Relaxed point defects in Cu2Al2TeS3 (C2)

Each is one defect in a periodic cell, named by the atoms that it adds and removes. Nearby atoms may have rearranged, and its site needn't be the most stable one. Unless it was free, the lattice is the bulk crystal's, which may come from another functional.

One interstitial P atom (Al12Cu12PS18Te6, charge -3), loosely relaxed in r2SCAN:
49
Lattice="3.6222 -8.2144 4.9291 3.6222 8.2144 4.9291 -4.8307 0 9.8501" pbc="T T T"
S 1.291 -3.952 3.693
S 0.756 1.418 3.897
Cu -0.711 -0.198 4.419
Te 3.342 -0.911 4.571
Te 3.612 -6.837 4.923
Te 3.699 4.119 5.13
Cu 1.737 -2.661 5.559
Cu 1.689 2.53 5.713
S -0.012 4.101 6.204
S -0.03 -1.332 6.26
Al 4.531 -0.309 6.818
Al 4.087 -5.418 7.046
Al 4.399 5.767 6.956
S 2.366 -3.982 7.36
S 2.599 1.241 7.406
S 2.464 6.879 7.433
Al 0.683 0.172 7.826
Al 0.648 5.597 7.8
Al 0.583 -5.273 7.928
S -1.107 1.417 8.483
S -1.13 -3.984 8.669
S 4.875 -1.391 8.858
Cu 3.234 2.692 9.063
Cu 3.172 -2.867 9.214
Cu -2.771 -0.024 9.169
Te 1.213 -1.328 9.842
Te 1.284 4.167 9.849
Te 0.963 -6.872 9.929
Cu -0.6 2.575 10.367
Cu 5.282 -0.065 10.633
Cu -0.837 -2.603 10.68
S 3.74 1.591 11.075
S -2.436 -1.014 11.199
Al 2.051 0.231 11.699
Al 1.811 -5.332 11.812
P -2.175 3.211 11.784
Al 1.861 5.622 11.919
S -0.02 -4.061 12.308
S 0.343 1.46 12.311
S 0.083 6.768 12.526
Al -2.007 1.004 12.692
Al -1.869 -5.312 12.838
Al -1.882 5.369 12.828
S 2.599 -1.253 13.264
Cu 0.518 -2.338 13.624
Cu 0.85 2.67 14.18
Cu 2.657 -0.356 15.676
S 0.992 -2.054 15.826
S 1.169 1.447 16.151

One interstitial P atom (Al12Cu12PS18Te6, charge -1), loosely relaxed in r2SCAN:
49
Lattice="3.6222 -8.2144 4.9291 3.6222 8.2144 4.9291 -4.8307 0 9.8501" pbc="T T T"
S 1.36 1.388 3.714
Cu -0.385 -0.05 4.204
Te 3.558 4.186 4.862
Te 3.643 -6.689 4.995
Cu 1.274 -2.174 5.019
Cu 1.619 2.714 5.648
S 1.648 -3.995 6.281
S -0.188 -1.02 6.309
Al 4.227 5.77 6.746
Al 4.263 0.257 6.895
Al 4.412 -5.283 7.051
S 2.429 1.484 7.415
S 2.4 6.965 7.365
Al 0.631 -5.202 7.867
Al 0.572 0.309 7.962
Al 0.595 5.706 7.956
P 2.764 -4.142 8.088
S 4.786 4.267 8.305
S -1.193 -3.991 8.635
S 4.979 -1.08 8.575
S -1.176 1.594 8.625
Cu -2.856 0.078 9.167
Cu 3.242 2.689 9.196
Cu 3.362 -2.463 9.375
Te 1.158 -6.836 9.856
Te 1.185 -1.271 9.89
Te 1.31 4.214 9.917
Cu -0.794 -2.762 10.542
Cu 5.249 0.06 10.587
Cu -0.681 2.753 10.57
S -2.414 -1.2 11.087
S 3.626 -3.954 11.239
S 3.534 1.446 11.192
Al 1.839 -5.278 11.791
Al 1.824 0.185 11.889
Al 1.87 5.702 11.931
S 0.01 -4.016 12.295
S 0.021 1.475 12.35
S 0.02 6.943 12.381
Al -1.836 -5.234 12.808
Al -1.752 0.151 12.819
Al -1.843 5.726 12.758
S 2.427 -1.269 13.562
Cu 0.803 -2.833 14.086
Cu 0.758 2.734 14.139
Te -1.166 -1.343 14.807
Cu 2.84 -0.055 15.543
S 1.269 -3.973 16.041
S 1.194 1.517 16.062

One interstitial P atom (Al12Cu12PS18Te6, charge +1), loosely relaxed in r2SCAN:
49
Lattice="3.6222 -8.2144 4.9291 3.6222 8.2144 4.9291 -4.8307 0 9.8501" pbc="T T T"
S 1.228 -3.888 3.651
S 1.172 1.326 3.805
Cu -0.499 -0.142 4.305
Cu 1.707 -2.748 5.605
Cu 1.67 2.789 5.568
S 0.069 -1.224 6.229
Al 4.319 0.256 6.907
Al 4.293 5.777 6.891
Al 3.894 -5.645 7.025
S 2.471 1.529 7.338
S 2.384 -4.026 7.391
S 2.421 6.985 7.358
Al 0.569 5.781 7.786
Al 0.528 -5.207 7.88
Al 0.628 0.303 7.856
S 4.912 -1.257 8.506
S -1.218 -3.935 8.56
S -1.076 1.659 8.574
Cu 3.243 -2.749 9.11
Cu 3.217 2.778 9.105
Cu -2.667 0.169 9.273
Te 1.245 -6.717 9.832
Te 1.265 -1.25 9.795
Te 1.221 4.292 9.858
Cu -0.777 -2.651 10.442
Cu 5.208 -0.034 10.484
Cu -0.718 2.864 10.651
S 3.618 -3.917 11.091
S -2.39 -1.153 11.145
S 3.627 1.61 11.06
Al 1.897 0.313 11.721
Al 1.857 -5.184 11.796
S -2.549 3.514 11.87
Al 1.912 5.811 11.88
S -0.034 -3.968 12.179
S 0.058 1.48 12.335
S 0.236 7.206 12.39
Al -1.861 -5.185 12.783
Al -1.805 0.238 12.84
Al -1.583 5.922 12.76
S 2.544 -1.036 13.408
Cu 0.806 -2.567 13.739
Cu 0.757 2.768 14.109
Te -1.247 -6.814 14.678
Te -1.123 -1.307 14.797
Te -1.164 4.307 14.768
P 1.837 -3.26 15.512
Cu 2.896 0.076 15.499
S 1.208 1.562 16.039

One interstitial P atom (Al12Cu12PS18Te6, charge -2, atomic moments summing to 0.6 μB), loosely relaxed in r2SCAN:
49
Lattice="3.6222 -8.2144 4.9291 3.6222 8.2144 4.9291 -4.8307 0 9.8501" pbc="T T T"
Al 0.657 -2.23 2.298
S 1.375 1.462 3.723
Cu -0.228 -0.229 4.07
Cu 1.231 -2.181 4.74
Te 3.669 -6.708 5.019
Te 3.631 4.369 5.051
Cu 1.71 2.798 5.623
S 1.55 -3.929 6.21
S -0.191 -1.02 6.332
Al 4.267 0.241 6.872
Al 4.42 -5.243 7.045
S 2.206 7.012 7.259
S 2.404 1.446 7.374
Al 0.637 -5.171 7.861
Al 0.535 5.702 7.928
P 2.724 -4.06 7.979
Al 0.549 0.294 7.968
S 4.779 3.95 8.21
S 4.956 -1.089 8.562
S -1.169 1.613 8.645
S -1.197 -3.997 8.655
Cu -2.822 0.06 9.182
Cu 3.203 2.567 9.203
Cu 3.318 -2.472 9.377
Te 1.24 -6.858 9.815
Te 1.174 -1.244 9.931
Te 1.337 4.236 9.883
Cu 5.176 0.151 10.487
Cu -0.786 -2.769 10.56
Cu -0.641 2.78 10.586
S -2.381 -1.184 11.11
S 3.605 -3.97 11.209
S 3.481 1.471 11.231
S -2.315 4.26 11.164
Al 1.841 -5.307 11.774
Al 1.785 0.204 11.939
Al 1.893 5.701 11.941
S 0.016 -4.052 12.302
S 0.007 1.519 12.401
S 0.042 6.946 12.378
Al -1.789 -5.353 12.76
Al -1.767 0.165 12.836
Al -1.801 5.72 12.847
S 2.378 -1.297 13.569
Cu 0.777 -2.87 14.124
Cu 0.691 2.792 14.211
Te -1.174 -1.359 14.803
Cu 2.921 -0.09 15.488
S 1.249 1.421 16.006

One interstitial P atom (Al12Cu12PS18Te6, atomic moments summing to 0.7 μB), loosely relaxed in r2SCAN:
49
Lattice="3.6222 -8.2144 4.9291 3.6222 8.2144 4.9291 -4.8307 0 9.8501" pbc="T T T"
S 1.367 1.38 3.721
Cu -0.386 -0.051 4.207
Te 3.57 4.197 4.866
Te 3.64 -6.689 4.992
Cu 1.291 -2.223 5.05
Cu 1.633 2.72 5.632
S -0.176 -1.038 6.287
S 0.026 4.258 6.335
S 1.659 -4.036 6.365
Al 4.228 5.769 6.758
Al 4.263 0.254 6.898
Al 4.481 -5.306 7.029
S 2.434 1.488 7.404
S 2.406 6.976 7.365
Al 0.472 -5.208 7.843
Al 0.578 0.313 7.942
Al 0.613 5.718 7.974
P 2.805 -4.159 8.1
S 4.787 4.279 8.35
S -1.258 -3.963 8.649
S 4.941 -1.132 8.58
S -1.179 1.582 8.612
Cu -2.856 0.077 9.168
Cu 3.236 2.694 9.182
Cu 3.345 -2.493 9.449
Te 1.204 -6.757 9.812
Te 1.163 -1.278 9.87
Te 1.308 4.212 9.92
Cu -0.811 -2.751 10.558
Cu 5.256 0.047 10.556
Cu -0.673 2.731 10.561
S -2.424 -1.195 11.089
S -2.323 4.245 11.104
S 3.519 1.432 11.157
Al 1.842 -5.247 11.82
Al 1.813 0.168 11.87
Al 1.835 5.724 11.918
S 0.007 -4.001 12.3
S 0.023 1.46 12.345
S 0.009 6.997 12.346
Al -1.833 -5.222 12.814
Al -1.746 0.138 12.823
Al -1.818 5.731 12.755
S 2.44 -1.255 13.554
Cu 0.822 -2.824 14.086
Cu 0.735 2.708 14.141
Te -1.157 -1.356 14.818
Cu 2.862 -0.003 15.489
S 1.2 1.521 16.075
